Relaxed surfaces of Cs2TlInI6 (Fm-3m)

Miller indices refer to the conventional cell with roughly a = 12.6 Å. A slab's termination, or an adsorbate's site, needn't be the most stable one. Unless it was free, the lattice is the bulk crystal's, which may come from another functional.

A (110) slab (4 Cs, 12 I, 2 In and 2 Tl atoms), relaxed in r2SCAN+rVV10 with the first 4 atoms held:
20
Lattice="8.6896 0 0 0 12.289 0 0 0 24.8384" pbc="T T F"
I 2.288 0 12.304
I 6.402 0 12.304
I 2.057 6.145 12.535
I 6.633 6.145 12.535
I 2.11 0 8.234
I 6.58 0 8.234
In 4.345 0 9.92
Tl 4.345 6.145 10.229
I 4.345 2.888 10.321
I 4.345 9.401 10.321
Cs 0 2.646 10.578
Cs 0 9.643 10.578
Cs 4.345 3.499 14.26
Cs 4.345 8.79 14.26
I 0 3.257 14.517
I 0 9.032 14.517
Tl 0 0 14.609
In 0 6.145 14.919
I 2.235 6.145 16.605
I 6.454 6.145 16.605

A (110) slab (4 Cs, 12 I, 2 In and 2 Tl atoms), relaxed in r2SCAN+rVV10 with the first 10 atoms held:
20
Lattice="8.6896 0 0 0 12.289 0 0 0 24.8384" pbc="T T F"
I 2.11 0 6.984
I 6.58 0 6.984
In 4.345 0 8.67
Tl 4.345 6.145 8.979
I 4.345 2.888 9.071
I 4.345 9.401 9.071
Cs 0 2.646 9.328
Cs 0 9.643 9.328
I 2.288 0 11.054
I 6.402 0 11.054
I 1.959 6.145 11.014
I 6.731 6.145 11.014
Cs 4.345 3.516 12.889
Cs 4.345 8.773 12.889
I 0 3.255 13.168
I 0 9.034 13.168
Tl 0 0 13.349
In 0 6.145 13.471
I 2.254 6.145 15.143
I 6.436 6.145 15.143

A (110) slab with H added as an adsorbate (4 Cs, 1 H, 12 I, 2 In and 2 Tl atoms), relaxed in r2SCAN+rVV10 with the first 10 atoms held:
21
Lattice="8.6896 0 0 0 12.289 0 0 0 24.8384" pbc="T T F"
I 2.11 0 6.984
I 6.58 0 6.984
In 4.345 0 8.67
Tl 4.345 6.145 8.979
I 4.345 2.888 9.071
I 4.345 9.401 9.071
Cs 0 2.646 9.328
Cs 0 9.643 9.328
I 2.288 0 11.054
I 6.402 0 11.054
I 2.036 6.154 11.088
I 6.637 6.199 11.106
Cs 4.352 3.673 12.907
Cs 4.317 8.754 12.884
H 8.673 4.936 13.082
Tl 0 0.036 13.242
I 0.058 9.224 13.267
I 8.66 3.089 13.376
In 8.688 6.552 14.074
I 2.331 6.25 15.549
I 6.349 6.333 15.546

A (111) slab (8 Cs, 24 I, 4 In and 4 Tl atoms), relaxed in r2SCAN+rVV10 with the first 18 atoms held:
40
Lattice="8.6896 0 0 0 15.0509 0 0 0 30.5701" pbc="T T F"
I 4.345 0.134 13.417
I 2.288 3.696 13.417
I 6.402 3.696 13.417
I 0 7.659 13.417
I 2.057 11.221 13.417
I 6.633 11.221 13.417
Cs 0 0 13.511
Cs 4.345 7.525 13.511
Tl 0 5.017 15.285
Tl 4.345 12.542 15.285
Cs 4.345 2.508 17.059
Cs 0 10.034 17.059
I 0 2.375 17.153
I 2.288 6.338 17.153
I 6.402 6.338 17.153
I 4.345 9.9 17.153
I 2.057 13.863 17.153
I 6.633 13.863 17.153
Tl 0 0.004 8.134
I 2.226 1.181 10.091
I 6.464 1.181 10.091
I 4.345 4.882 10.056
I 2.142 8.827 10.091
I 6.547 8.827 10.091
I 0 12.538 10.086
Cs 0 5.191 10.48
Cs 4.345 12.38 10.528
In 0 9.954 11.597
In 4.345 2.562 11.68
In 0 14.997 18.891
In 4.345 7.606 18.973
Cs 0 5.18 20.042
Cs 4.345 12.368 20.091
I 2.119 1.327 20.479
I 6.571 1.327 20.479
I 4.345 5.021 20.484
I 2.202 8.732 20.479
I 6.487 8.732 20.479
I 0 12.677 20.514
Tl 4.345 2.504 22.436

A (210) slab (8 Cs, 24 I, 4 In and 4 Tl atoms), relaxed in r2SCAN+rVV10 with the first 16 atoms held:
40
Lattice="12.289 0 0 -6.1445 13.7395 0 0 0 27.3716" pbc="T T F"
I 6.145 6.943 12.166
Tl 0 0 12.312
I 3.236 0 12.312
In 6.145 0 12.312
I 9.053 0 12.312
I 0 6.797 12.458
I 6.145 2.602 13.613
Cs -3.072 9.618 13.686
Cs 3.072 9.618 13.686
I 0 2.894 13.759
I 0 12.439 14.913
In 0 5.496 15.06
I 2.909 5.496 15.06
Tl 6.145 5.496 15.06
I 9.38 5.496 15.06
I 6.145 12.292 15.206
I 5.95 6.942 7.419
Cs 3.389 12.745 8.78
Tl 0.152 8.272 9.443
I -0.261 1.854 9.637
I 6.264 1.333 9.739
In 6.351 8.341 9.712
I -3.047 7.678 9.832
I 3.42 9.022 9.918
I 6.926 11.045 10.078
I -0.024 11.027 11.123
Cs 2.971 3.784 11.27
Cs 9.21 3.993 11.298
Cs 9.224 1.503 16.074
Cs 3.173 1.712 16.102
I 0.024 8.208 16.249
I 5.363 8.191 17.294
I -3.42 10.213 17.454
I 3.047 11.557 17.539
I -0.119 4.163 17.632
I 6.405 3.642 17.734
In 5.938 10.894 17.66
Tl -0.152 10.963 17.928
Cs 8.9 6.49 18.592
I 6.339 12.293 19.952

A (100) slab (6 Cs, 18 I, 3 In and 3 Tl atoms), relaxed in r2SCAN+rVV10 with the first 10 atoms held:
30
Lattice="8.6896 0 0 0 8.6896 0 0 0 31.9048" pbc="T T F"
In 0 0 14.335
I 2.057 2.057 14.335
I 6.633 2.057 14.335
Tl 4.345 4.345 14.335
I 2.057 6.633 14.335
I 6.633 6.633 14.335
I 0 0 17.243
Cs 4.345 0 17.407
Cs 0 4.345 17.407
I 4.345 4.345 17.57
Tl 0 0 7.878
I 2.336 2.336 8.183
I 6.354 2.336 8.183
I 2.336 6.354 8.183
I 6.354 6.354 8.183
In 4.345 4.345 8.461
Cs 4.345 0 11.138
Cs 0 4.345 11.138
I 4.345 4.345 11.244
I 0 0 11.319
I 2.284 2.284 20.35
I 6.406 2.284 20.35
I 2.284 6.406 20.35
I 6.406 6.406 20.35
In 4.345 4.345 20.486
Tl 0 0 20.826
Cs 4.345 0 22.892
Cs 0 4.345 22.892
I 4.345 4.345 23.381
I 0 0 23.97

A (110) slab (6 Cs, 18 I, 3 In and 3 Tl atoms), relaxed in r2SCAN+rVV10 with the first 10 atoms held:
30
Lattice="8.6896 0 0 0 12.289 0 0 0 29.1832" pbc="T T F"
I 2.057 6.145 12.535
I 6.633 6.145 12.535
Tl 0 0 14.592
Cs 4.345 3.072 14.592
I 0 3.236 14.592
In 0 6.145 14.592
I 0 9.053 14.592
Cs 4.345 9.217 14.592
I 2.057 6.145 16.648
I 6.633 6.145 16.648
I 2.144 0 8.354
I 6.545 0 8.354
In 4.345 0 10.117
Tl 4.345 6.145 10.128
I 4.345 2.934 10.476
I 4.345 9.355 10.476
Cs 0 2.539 10.638
Cs 0 9.75 10.638
I 2.383 0 12.428
I 6.307 0 12.428
I 2.383 0 16.755
I 6.307 0 16.755
Cs 0 2.539 18.545
Cs 0 9.75 18.545
I 4.345 2.934 18.707
I 4.345 9.355 18.707
In 4.345 0 19.067
Tl 4.345 6.145 19.055
I 2.144 0 20.829
I 6.545 0 20.829

A (211) slab (10 Cs, 30 I, 5 In and 5 Tl atoms), relaxed in r2SCAN+rVV10 with the first 14 atoms held:
50
Lattice="8.6896 0 0 0 21.2852 0 0 0 28.7889" pbc="T T F"
I 2.057 19.417 13.073
I 6.633 19.417 13.073
I 2.288 8.963 13.207
I 6.402 8.963 13.207
I 0 16.058 14.261
Tl 4.345 0 14.394
Cs 4.345 5.321 14.394
In 4.345 10.643 14.394
Cs 4.345 15.964 14.394
I 0 5.227 14.528
I 2.288 12.322 15.582
I 6.402 12.322 15.582
I 2.057 1.868 15.715
I 6.633 1.868 15.715
I 2.292 1.541 8.465
I 6.398 1.541 8.465
Tl 4.345 14.204 9.26
In 4.345 3.211 9.446
I 0 9.734 9.487
I 0 19.266 9.515
I 2.361 5.327 9.84
I 6.328 5.327 9.84
Cs 4.345 8.74 9.866
Cs 4.345 19.737 9.882
I 2.148 15.865 10.832
I 6.542 15.865 10.832
Tl 0 7.177 11.335
Cs 0 1.745 11.769
I 4.345 12.28 11.881
In 0 17.709 11.862
I 4.345 2.292 12.11
Cs 0 12.475 12.251
Cs 0 8.81 16.538
I 4.345 18.993 16.678
In 0 3.576 16.926
I 4.345 9.005 16.908
Cs 0 19.54 17.02
Tl 0 14.108 17.454
I 2.148 5.42 17.957
I 6.542 5.42 17.957
Cs 4.345 1.549 18.907
Cs 4.345 12.545 18.923
I 2.361 15.958 18.949
I 6.328 15.958 18.949
I 0 2.019 19.274
I 0 11.551 19.302
In 4.345 18.074 19.343
Tl 4.345 7.081 19.529
I 2.292 19.744 20.324
I 6.398 19.744 20.324

A (311) slab (12 Cs, 36 I, 6 In and 6 Tl atoms), relaxed in r2SCAN+rVV10 with the first 22 atoms held:
60
Lattice="15.0509 0 0 5.017 16.6394 0 0 0 27.4958" pbc="T T F"
Tl 10.034 6.051 11.895
Tl 12.542 14.37 11.895
I 3.829 3.383 12.674
I 6.338 11.703 12.674
Cs 5.017 7.563 12.822
Cs 7.525 15.883 12.822
I 11.355 3.263 12.871
I 12.676 7.644 12.871
I 13.863 11.582 12.871
I 15.184 15.964 12.871
In 12.542 0.756 13.748
In 15.051 9.076 13.748
I 14.917 2.188 14.625
I 16.238 6.57 14.625
I 17.426 10.508 14.625
I 18.747 14.889 14.625
Cs 7.525 2.269 14.674
Cs 10.034 10.589 14.674
I 8.713 6.449 14.822
I 11.221 14.769 14.822
Tl 2.508 3.782 15.601
Tl 5.017 12.101 15.601
Tl 5.093 16.622 8.025
I 4.531 5.084 8.484
I 6.055 9.962 8.45
I 11.765 5.466 9.235
I 14.28 13.998 9.252
I 2.183 1.79 9.502
I 5.928 14.002 9.533
Cs 9.998 1.552 9.609
Cs 12.606 9.719 9.616
I 6.084 0.457 9.806
I 9.9 12.884 9.801
In 4.938 2.962 10.118
In 7.543 11.458 10.15
I 13.582 0.436 10.981
I 16.273 8.707 11.104
I 7.486 4.046 11.2
I 9.071 9.141 11.202
Cs 14.901 4.572 11.277
Cs 17.459 12.929 11.282
Cs 12.642 5.223 16.214
Cs 15.2 13.58 16.219
I 5.98 9.011 16.293
I 7.565 14.107 16.295
I 13.829 9.445 16.392
I 11.503 1.077 16.515
In 7.508 6.694 17.346
In 10.112 15.19 17.377
I 3.95 1.056 17.69
I 5.15 5.269 17.695
Cs 17.496 8.433 17.88
Cs 5.053 16.6 17.887
I 9.122 4.15 17.963
I 12.868 16.362 17.994
I 15.822 4.154 18.244
I 18.337 12.687 18.261
I 8.996 8.19 19.046
I 10.52 13.068 19.012
Tl 9.957 1.531 19.471

A (100) slab (6 Cs, 18 I, 3 In and 3 Tl atoms), relaxed in r2SCAN+rVV10 with the first 14 atoms held:
30
Lattice="8.6896 0 0 0 8.6896 0 0 0 34.8135" pbc="T T F"
I 4.345 4.345 14.171
Cs 4.345 0 14.335
Cs 0 4.345 14.335
I 0 0 14.498
In 0 0 17.407
I 2.057 2.057 17.407
I 6.633 2.057 17.407
Tl 4.345 4.345 17.407
I 2.057 6.633 17.407
I 6.633 6.633 17.407
I 0 0 20.315
Cs 4.345 0 20.479
Cs 0 4.345 20.479
I 4.345 4.345 20.643
I 4.345 4.345 8.444
Cs 4.345 0 9.206
Tl 0 0 11.039
In 4.345 4.345 11.266
I 2.279 2.265 11.495
I 6.411 2.265 11.495
I 2.279 6.425 11.495
I 6.411 6.425 11.495
I 2.279 2.265 23.318
I 6.411 2.265 23.318
I 2.279 6.425 23.318
I 6.411 6.425 23.318
In 4.345 4.345 23.547
Tl 0 0 23.774
Cs 4.345 0 25.607
I 4.345 4.345 26.37

A (211) slab (10 Cs, 30 I, 5 In and 5 Tl atoms), relaxed in r2SCAN+rVV10 with the first 26 atoms held:
50
Lattice="8.6896 0 0 0 21.2852 0 0 0 31.1638" pbc="T T F"
I 0 1.868 12.94
Cs 4.345 1.774 13.073
Tl 4.345 7.095 13.073
Cs 4.345 12.416 13.073
In 4.345 17.738 13.073
I 0 12.322 13.207
I 2.288 19.417 14.261
I 6.402 19.417 14.261
I 2.057 8.963 14.394
I 6.633 8.963 14.394
I 4.345 16.058 15.448
Tl 0 0 15.582
Cs 0 5.321 15.582
In 0 10.643 15.582
Cs 0 15.964 15.582
I 4.345 5.227 15.715
I 2.057 12.322 16.769
I 6.633 12.322 16.769
I 2.288 1.868 16.903
I 6.402 1.868 16.903
I 0 8.963 17.957
In 4.345 3.548 18.09
Cs 4.345 8.869 18.09
Tl 4.345 14.19 18.09
Cs 4.345 19.511 18.09
I 0 19.417 18.224
I 0 5.209 8.488
I 2.19 1.564 9.536
I 6.5 1.564 9.536
In 0 3.125 10.317
Tl 0 14.223 10.487
I 4.345 19.175 10.679
Cs 0 19.88 10.957
Cs 0 7.855 11.205
I 2.243 15.758 12.024
I 6.446 15.758 12.024
I 2.128 5.016 12.131
I 6.561 5.016 12.131
I 2.128 16.269 19.033
I 6.561 16.269 19.033
I 2.243 5.527 19.14
I 6.446 5.527 19.14
Cs 0 13.43 19.959
Cs 0 1.405 20.207
I 4.345 2.11 20.485
Tl 0 7.063 20.677
In 0 18.16 20.847
I 2.19 19.722 21.627
I 6.5 19.722 21.627
I 0 16.077 22.676

A (331) slab (16 Cs, 48 I, 8 In and 8 Tl atoms), relaxed in r2SCAN+rVV10 with the first 26 atoms held:
80
Lattice="17.3793 0 0 4.3448 18.9386 0 0 0 27.6572" pbc="T T F"
I 4.345 3.828 11.752
I 13.034 3.828 11.752
In 4.345 0.997 12.419
In 13.034 0.997 12.419
Cs 4.345 16.945 13.124
Cs 13.034 16.945 13.124
I 8.69 17.104 13.086
I 17.379 17.104 13.086
I 2.057 7.502 13.236
I 6.633 7.502 13.236
I 10.746 7.502 13.236
I 15.323 7.502 13.236
Tl 8.69 13.955 13.829
Tl 17.379 13.955 13.829
I 2.288 1.469 14.421
I 6.402 1.469 14.421
I 10.978 1.469 14.421
I 15.091 1.469 14.421
Cs 4.345 10.964 14.533
Cs 13.034 10.964 14.533
I 8.69 10.805 14.571
I 17.379 10.805 14.571
In 8.69 7.974 15.238
In 17.379 7.974 15.238
I 8.69 5.143 15.906
I 17.379 5.143 15.906
I 13.697 14.753 7.956
Tl 17.342 0.288 8.058
I 4.22 16.125 8.661
I 1.531 6.234 9.057
I 7.102 6.305 9.052
I 15.723 6.456 9.188
I 10.273 6.587 9.19
I 13.669 10.291 9.3
In 4.26 12.705 9.346
Cs 17.637 16.316 9.38
Cs 8.048 16.265 9.475
Tl 4.315 6.491 9.667
In 13.03 12.883 9.791
I 6.298 0.335 10.4
Tl 13.002 6.794 10.413
I 4.308 9.607 10.424
I 10.986 0.38 10.454
I 15.231 0.517 10.469
I 2.041 0.556 10.504
I 10.395 13.123 10.589
Cs 8.325 9.613 10.725
Cs 17.599 9.556 10.705
I 19.151 13.233 11.192
I 6.221 13.46 11.724
Cs 8.736 3.967 12.005
Cs 17.338 4.009 12.097
I 14.5 13.555 12.055
Cs 4.386 4.962 15.56
I 11.569 14.355 15.602
Cs 12.988 5.004 15.653
I 19.848 14.449 15.933
I 6.918 14.677 16.465
Cs 17.744 18.297 16.933
Cs 8.47 18.353 16.952
I 15.674 14.786 17.068
Tl 8.722 2.177 17.244
I 2.304 8.415 17.153
I 6.493 8.454 17.188
I 10.738 8.591 17.203
I 4.381 18.303 17.233
I 15.426 8.636 17.257
In 13.039 15.027 17.866
Tl 17.409 2.48 17.99
Cs 18.021 11.644 18.182
Cs 8.432 11.594 18.278
In 4.43 15.205 18.312
I 12.4 17.619 18.357
I 11.451 2.384 18.467
I 6.001 2.515 18.469
I 2.814 2.737 18.6
I 14.622 2.666 18.605
I 4.47 11.785 18.996
Tl 4.383 8.683 19.599
I 12.372 13.157 19.701

A (111) slab (12 Cs, 36 I, 6 In and 6 Tl atoms), relaxed in r2SCAN+rVV10 with the first 22 atoms held:
60
Lattice="8.6896 0 0 0 15.0509 0 0 0 37.6652" pbc="T T F"
Tl 0 5.017 15.285
Tl 4.345 12.542 15.285
Cs 4.345 2.508 17.059
Cs 0 10.034 17.059
I 0 2.375 17.153
I 2.288 6.338 17.153
I 6.402 6.338 17.153
I 4.345 9.9 17.153
I 2.057 13.863 17.153
I 6.633 13.863 17.153
In 0 0 18.833
In 4.345 7.525 18.833
I 2.057 1.187 20.512
I 6.633 1.187 20.512
I 4.345 5.15 20.512
I 2.288 8.713 20.512
I 6.402 8.713 20.512
I 0 12.676 20.512
Cs 0 5.017 20.606
Cs 4.345 12.542 20.606
Tl 4.345 2.508 22.38
Tl 0 10.034 22.38
Tl 0 0.012 8.179
I 2.209 1.609 9.803
I 6.481 1.609 9.803
I 2.118 8.733 10.121
I 6.572 8.733 10.121
I 0 12.512 10.123
Cs 4.345 11.971 10.425
I 4.345 5.112 10.523
Cs 0 4.985 10.678
In 0 9.906 11.616
In 4.345 2.532 11.685
I 4.345 14.916 12.896
I 0 7.668 13.529
I 2.004 11.153 13.451
I 6.685 11.153 13.451
Cs 0 14.881 13.54
I 2.262 3.261 13.617
I 6.428 3.261 13.617
Cs 4.345 7.67 13.615
I 2.262 11.789 24.048
I 6.428 11.789 24.048
Cs 0 0.17 24.125
I 0 7.383 24.136
Cs 4.345 7.381 24.05
I 2.004 3.898 24.214
I 6.685 3.898 24.214
I 4.345 0.135 24.769
In 0 5.145 26.049
In 4.345 12.519 25.98
Cs 0 10.066 26.987
I 4.345 9.939 27.142
Cs 4.345 3.08 27.24
I 0 2.539 27.542
I 2.118 6.318 27.544
I 6.572 6.318 27.544
I 2.209 13.442 27.862
I 6.481 13.442 27.862
Tl 0 15.039 29.487

A (110) slab (10 Cs, 30 I, 5 In and 5 Tl atoms), relaxed in r2SCAN+rVV10 with the first 14 atoms held:
50
Lattice="8.6896 0 0 0 12.289 0 0 0 37.8728" pbc="T T F"
I 2.057 6.145 16.648
I 6.633 6.145 16.648
I 2.288 0 16.88
I 6.402 0 16.88
In 4.345 0 18.936
I 4.345 2.909 18.936
Cs 0 3.072 18.936
Tl 4.345 6.145 18.936
Cs 0 9.217 18.936
I 4.345 9.38 18.936
I 2.288 0 20.993
I 6.402 0 20.993
I 2.057 6.145 21.224
I 6.633 6.145 21.224
I 2.13 0 8.413
I 6.559 0 8.413
In 4.345 0 10.145
Tl 4.345 6.145 10.061
I 4.345 2.917 10.54
I 4.345 9.372 10.54
Cs 0 2.573 10.701
Cs 0 9.716 10.701
I 2.067 6.145 12.436
I 6.623 6.145 12.436
I 2.383 0 12.493
I 6.306 0 12.493
Tl 0 0 14.603
Cs 4.345 3.005 14.649
I 0 3.257 14.63
In 0 6.145 14.568
I 0 9.032 14.63
Cs 4.345 9.284 14.649
Cs 4.345 3.005 23.224
I 0 3.257 23.243
I 0 9.032 23.243
Cs 4.345 9.284 23.224
Tl 0 0 23.27
In 0 6.145 23.305
I 2.383 0 25.38
I 6.306 0 25.38
I 2.067 6.145 25.437
I 6.623 6.145 25.437
Cs 0 2.573 27.172
Cs 0 9.716 27.172
I 4.345 2.917 27.333
I 4.345 9.372 27.333
In 4.345 0 27.728
Tl 4.345 6.145 27.812
I 2.13 0 29.459
I 6.559 0 29.459

A (100) slab (8 Cs, 24 I, 4 In and 4 Tl atoms), relaxed in r2SCAN+rVV10 with the first 10 atoms held:
40
Lattice="8.6896 0 0 0 8.6896 0 0 0 38.0493" pbc="T T F"
I 0 0 17.243
Cs 4.345 0 17.407
Cs 0 4.345 17.407
I 4.345 4.345 17.57
Tl 0 0 20.479
I 2.288 2.288 20.479
I 6.402 2.288 20.479
In 4.345 4.345 20.479
I 2.288 6.402 20.479
I 6.402 6.402 20.479
Tl 0 0 7.803
I 2.334 2.334 8.248
I 6.355 2.334 8.248
I 2.334 6.355 8.248
I 6.355 6.355 8.248
In 4.345 4.345 8.55
Cs 4.345 0 11.136
Cs 0 4.345 11.136
I 0 0 11.263
I 4.345 4.345 11.326
In 0 0 14.256
I 2.045 2.045 14.268
I 6.645 2.045 14.268
I 2.045 6.645 14.268
I 6.645 6.645 14.268
Tl 4.345 4.345 14.472
Cs 4.345 0 23.356
Cs 0 4.345 23.356
I 4.345 4.345 23.383
I 0 0 23.669
I 2.061 2.061 26.428
I 6.629 2.061 26.428
I 2.061 6.629 26.428
I 6.629 6.629 26.428
In 0 0 26.596
Tl 4.345 4.345 26.965
Cs 4.345 0 28.962
Cs 0 4.345 28.962
I 0 0 29.482
I 4.345 4.345 30.097

A (311) slab (6 Cs, 18 I, 3 In and 3 Tl atoms), relaxed in r2SCAN+rVV10 with the first 14 atoms held:
30
Lattice="8.6896 0 0 -4.3448 14.4101 0 0 0 27.4958" pbc="T T F"
Cs 4.345 6.55 11.945
I -2.288 13.651 11.895
I 2.288 13.651 11.895
I 0 6.48 12.093
Tl 4.345 1.31 12.871
I 4.345 10.55 13.649
I 2.057 3.38 13.847
I 6.633 3.38 13.847
Cs 0 10.48 13.797
In 0 5.24 14.724
Cs 0 0 15.65
I -2.057 7.1 15.601
I 2.057 7.1 15.601
I 0 14.34 15.798
I 4.287 13.235 8.317
I 2.304 5.403 8.728
Tl 0.226 7.57 8.855
Cs 0.018 13.118 8.871
I 4.769 2.417 9.963
I -2.333 9.925 10.157
I 2.109 9.965 10.249
Cs 0.128 2.519 10.429
In 4.319 11.821 10.781
Tl 4.376 9.338 16.6
Cs 4.363 4.076 16.886
I 0.01 3.84 17.297
I 1.133 10.542 17.635
In -0.193 12.883 18.164
I -2.855 12.211 18.47
I 5.174 0.021 20.111

A (511) slab (20 Cs, 60 I, 10 In and 10 Tl atoms), relaxed in r2SCAN+rVV10 with the first 38 atoms held:
100
Lattice="17.3793 0 0 -4.3448 22.5764 0 0 0 28.2051" pbc="T T F"
I 4.345 3.389 12.171
I 13.034 3.389 12.171
Cs 0 3.345 12.329
Cs 8.69 3.345 12.329
I -2.288 14.522 12.297
I 2.288 14.522 12.297
I 6.402 14.522 12.297
I 10.978 14.522 12.297
Tl 0 16.723 12.92
Tl 8.69 16.723 12.92
Cs 4.345 7.525 13.511
Cs 13.034 7.525 13.511
I -2.288 18.925 13.543
I 2.288 18.925 13.543
I 6.402 18.925 13.543
I 10.978 18.925 13.543
I 0 7.481 13.669
I 8.69 7.481 13.669
In 4.345 20.904 14.103
In 13.034 20.904 14.103
I 4.345 11.751 14.536
I 13.034 11.751 14.536
I 2.057 0.307 14.662
I 6.633 0.307 14.662
I 10.746 0.307 14.662
I 15.323 0.307 14.662
Cs 0 11.706 14.694
Cs 8.69 11.706 14.694
Tl 4.345 2.508 15.285
Tl 13.034 2.508 15.285
I 2.057 4.71 15.908
I 6.633 4.71 15.908
I 10.746 4.71 15.908
I 15.323 4.71 15.908
Cs 4.345 15.887 15.876
Cs 13.034 15.887 15.876
I 0 15.843 16.034
I 8.69 15.843 16.034
I 11.359 2.988 7.803
Tl 0.743 1.077 8.341
I 4.289 1.454 8.397
I 1.47 4.285 8.911
I 7.107 4.379 8.894
I 4.324 13.392 8.947
I 13.049 13.477 8.894
I 15.129 1.973 9.167
I 14.969 6.199 9.281
In 4.335 4.117 9.472
In 13.032 4.246 9.514
Cs 8.725 13.442 9.457
Cs -0.034 13.463 9.456
I 4.168 7.01 9.747
I -0.024 17.618 9.82
I 8.738 17.606 9.833
I 10.957 6.25 10.344
Tl 7.893 7.459 10.254
Tl 0.676 7.671 10.419
Cs 13.034 17.316 10.482
Cs 4.344 17.382 10.5
I 10.88 10.552 11.25
I 13.166 21.686 11.199
I 6.493 10.536 11.258
I 15.18 10.52 11.254
I 2.148 10.559 11.307
I 4.349 21.71 11.285
Cs 8.783 21.653 11.396
Cs 0.11 21.461 11.484
In 13.026 12.412 11.558
In 4.364 12.456 11.656
In 8.671 6.776 16.549
In 0.008 6.82 16.647
Cs 8.579 20.347 16.721
Cs -0.094 20.155 16.81
I 6.542 8.696 16.947
I 10.887 8.673 16.898
I 4.341 20.098 16.92
I 2.154 8.68 16.955
I 15.234 8.712 16.951
I 12.903 20.122 17.006
Cs 0.001 1.916 17.723
Cs 8.69 1.85 17.705
Tl 12.359 11.561 17.786
I 2.078 12.982 17.862
Tl 5.141 11.773 17.951
I 4.296 1.626 18.372
I 13.058 1.613 18.385
I 8.866 12.222 18.458
Cs 4.31 5.79 18.748
Cs 13.068 5.768 18.749
In 0.002 14.985 18.691
In 8.699 15.115 18.733
I -1.935 13.033 18.925
I -2.095 17.258 19.038
I -0.014 5.754 19.311
I 8.711 5.84 19.259
I 5.928 14.853 19.312
I 11.564 14.947 19.294
I 8.745 17.778 19.808
Tl 12.291 18.155 19.864
I 1.676 16.244 20.402

A (211) slab (14 Cs, 42 I, 7 In and 7 Tl atoms), relaxed in r2SCAN+rVV10 with the first 14 atoms held:
70
Lattice="8.6896 0 0 0 21.2852 0 0 0 33.8059" pbc="T T F"
I 2.288 12.322 15.582
I 6.402 12.322 15.582
I 2.057 1.868 15.715
I 6.633 1.868 15.715
I 4.345 8.963 16.769
In 0 3.548 16.903
Cs 0 8.869 16.903
Tl 0 14.19 16.903
Cs 0 19.511 16.903
I 4.345 19.417 17.036
I 2.057 5.227 18.09
I 6.633 5.227 18.09
I 2.288 16.058 18.224
I 6.402 16.058 18.224
I 2.314 1.302 8.877
I 6.375 1.302 8.877
Tl 4.345 14.131 9.31
I 0 18.94 9.333
I 0 9.637 9.507
In 4.345 3.146 9.606
I 2.335 5.26 9.56
I 6.355 5.26 9.56
Cs 4.345 19.385 9.801
Cs 4.345 8.581 9.965
I 2.143 15.677 11.021
I 6.547 15.677 11.021
Tl 0 7.029 11.293
In 0 17.653 11.801
I 4.345 12.11 11.861
Cs 0 2.07 11.973
Cs 0 12.271 12.293
I 4.345 2.751 12.391
I 2.054 19.395 12.964
I 6.635 19.395 12.964
I 2.233 8.83 13.335
I 6.456 8.83 13.335
Tl 4.345 0.026 14.269
In 4.345 10.546 14.371
I 0 16.229 14.37
I 0 5.243 14.506
Cs 4.345 16.031 14.498
Cs 4.345 5.571 14.876
Cs 4.345 1.524 18.93
I 0 1.852 19.3
Cs 4.345 12.349 19.308
I 0 12.152 19.436
In 4.345 17.835 19.435
Tl 4.345 7.069 19.537
I 2.233 19.55 20.471
I 6.456 19.55 20.471
I 2.054 8.986 20.842
I 6.635 8.986 20.842
I 4.345 4.344 21.415
Cs 0 16.109 21.513
Cs 0 5.025 21.833
I 4.345 16.27 21.945
In 0 10.727 22.005
Tl 0 0.066 22.513
I 2.143 12.704 22.785
I 6.547 12.704 22.785
Cs 4.345 19.799 23.841
Cs 4.345 8.996 24.005
I 2.335 1.835 24.246
I 6.355 1.835 24.246
In 4.345 3.949 24.2
I 0 18.743 24.298
I 0 9.44 24.473
Tl 4.345 14.249 24.496
I 2.314 5.794 24.929
I 6.375 5.794 24.929

A (310) slab (12 Cs, 36 I, 6 In and 6 Tl atoms), relaxed in r2SCAN+rVV10 with the first 24 atoms held:
60
Lattice="12.289 0 0 0 19.4306 0 0 0 27.9349" pbc="T T F"
I 0 4.909 11.869
I 6.145 14.418 11.973
I 0 14.728 12.076
I 6.145 4.806 12.18
Cs 3.072 7.772 12.996
Cs 9.217 7.772 12.996
In 0 17.488 12.996
I 2.909 17.488 12.996
Tl 6.145 17.488 12.996
I 9.38 17.488 12.996
I 6.145 10.739 13.812
I 0 0.816 13.916
I 6.145 1.127 14.019
I 0 10.635 14.123
Tl 0 3.886 14.939
I 3.236 3.886 14.939
In 6.145 3.886 14.939
I 9.053 3.886 14.939
Cs 3.072 13.601 14.939
Cs 9.217 13.601 14.939
I 0 16.568 15.755
I 6.145 6.646 15.859
I 0 6.956 15.962
I 6.145 16.464 16.066
I 0 3.82 7.273
I 6.145 12.782 8.259
Tl 6.145 6.231 8.468
I 0 8.489 9.1
In 0 5.726 9.195
I 3.034 5.615 9.492
I 9.255 5.615 9.492
Cs 3.325 15.577 9.716
Cs 8.964 15.577 9.716
I 6.145 18.49 9.912
I 0 18.429 10.218
I 6.145 8.822 10.377
In 6.145 11.673 10.862
Tl 0 11.367 10.985
I 3.242 11.752 11.158
I 9.047 11.752 11.158
Cs 3.129 1.983 11.377
Cs 9.16 1.983 11.377
Cs 3.015 19.391 16.558
Cs 9.274 19.391 16.558
I 2.903 9.622 16.777
I 9.386 9.622 16.777
Tl 6.145 10.006 16.95
In 0 9.701 17.073
I 0 12.552 17.558
I 6.145 2.945 17.717
I 0 2.884 18.023
Cs 2.82 5.796 18.219
Cs 9.469 5.796 18.219
I 3.111 15.759 18.443
I 9.178 15.759 18.443
In 6.145 15.647 18.74
I 6.145 12.884 18.835
Tl 0 15.143 19.467
I 0 8.592 19.676
I 6.145 17.554 20.662

A (110) slab with CO added as an adsorbate (1 C, 4 Cs, 12 I, 2 In, 1 O and 2 Tl atoms), relaxed in r2SCAN+rVV10 with the first 12 atoms held:
22
Lattice="8.6896 0 0 0 12.289 0 0 0 24.8384" pbc="T T F"
I 2.11 0 6.984
I 6.58 0 6.984
In 4.345 0 8.67
Tl 4.345 6.145 8.979
I 4.345 2.888 9.071
I 4.345 9.401 9.071
Cs 0 2.646 9.328
Cs 0 9.643 9.328
I 2.288 0 11.054
I 6.402 0 11.054
I 2.057 6.145 11.285
I 6.633 6.145 11.285
Cs 4.344 3.459 13.004
Cs 4.333 8.786 13.014
I 8.643 3.253 13.245
I 0.007 9.031 13.282
Tl 0.007 0.001 13.36
In 8.666 6.141 13.658
I 2.209 6.106 15.355
I 6.438 6.143 15.354
C 2.539 2.331 15.806
O 1.858 2.14 16.682
